Relaxed crystal structures

NiP4O11 (P-1), relaxed in r2SCAN+U:
{"group": "P-1", "cell": {"a": 9.082, "b": 9.118, "c": 10.604, "alpha": 108.9, "beta": 108.04, "gamma": 91.09}, "sites": [["Ni", "2i", 0.2296, 0.2716, 0.0037], ["Ni", "2i", 0.256, 0.7823, 0.5182], ["P", "2i", 0.0902, 0.9011, 0.257], ["P", "2i", 0.0919, 0.2272, 0.4136], ["P", "2i", 0.0915, 0.4502, 0.2548], ["P", "2i", 0.2399, 0.5725, 0.8892], ["P", "2i", 0.2618, 0.917, 0.0553], ["P", "2i", 0.4139, 0.1088, 0.786], ["P", "2i", 0.435, 0.2498, 0.573], ["P", "2i", 0.442, 0.5915, 0.7268], ["O", "2i", 0.031, 0.7597, 0.5238], ["O", "2i", 0.0607, 0.2008, 0.8103], ["O", "2i", 0.0685, 0.0839, 0.2754], ["O", "2i", 0.0817, 0.3352, 0.1159], ["O", "2i", 0.0878, 0.5203, 0.7557], ["O", "2i", 0.1316, 0.3692, 0.3745], ["O", "2i", 0.1779, 0.8617, 0.1416], ["O", "2i", 0.1953, 0.6, 0.3236], ["O", "2i", 0.1955, 0.0353, 0.9974], ["O", "2i", 0.2023, 0.9099, 0.3945], ["O", "2i", 0.2451, 0.5102, 0.0012], ["O", "2i", 0.2509, 0.2237, 0.5286], ["O", "2i", 0.2617, 0.7584, 0.9354], ["O", "2i", 0.2898, 0.9808, 0.6873], ["O", "2i", 0.313, 0.6476, 0.6381], ["O", "2i", 0.3723, 0.5245, 0.8248], ["O", "2i", 0.3907, 0.2337, 0.9053], ["O", "2i", 0.4059, 0.312, 0.1877], ["O", "2i", 0.436, 0.9707, 0.1513], ["O", "2i", 0.479, 0.4301, 0.6293], ["O", "2i", 0.4886, 0.1955, 0.7029], ["O", "2i", 0.4976, 0.8236, 0.5375]]}

NaNiPO4 (Pnma), relaxed in r2SCAN+U:
{"group": "Pnma", "cell": {"a": 8.819, "b": 6.682, "c": 4.984}, "sites": [["Na", "4c", 0.1466, 0.25, 0.477], ["Ni", "4a", 0, 0, 0], ["P", "4c", 0.3225, 0.25, 0.9678], ["O", "4c", 0.1449, 0.25, 0.9535], ["O", "4c", 0.382, 0.25, 0.261], ["O", "8d", 0.1224, 0.5631, 0.3218]]}

CaMgSi2O6 (C2/c), relaxed in r2SCAN+U:
{"group": "C2/c", "cell": {"a": 9.759, "b": 8.907, "c": 5.26, "beta": 105.99}, "sites": [["Ca", "4e", 0, 0.1993, 0.25], ["Mg", "4e", 0, 0.5914, 0.25], ["Si", "8f", 0.2136, 0.0935, 0.769], ["O", "8f", 0.1157, 0.4123, 0.1425], ["O", "8f", 0.1382, 0.2505, 0.6799], ["O", "8f", 0.1494, 0.0174, 0.0027]]}
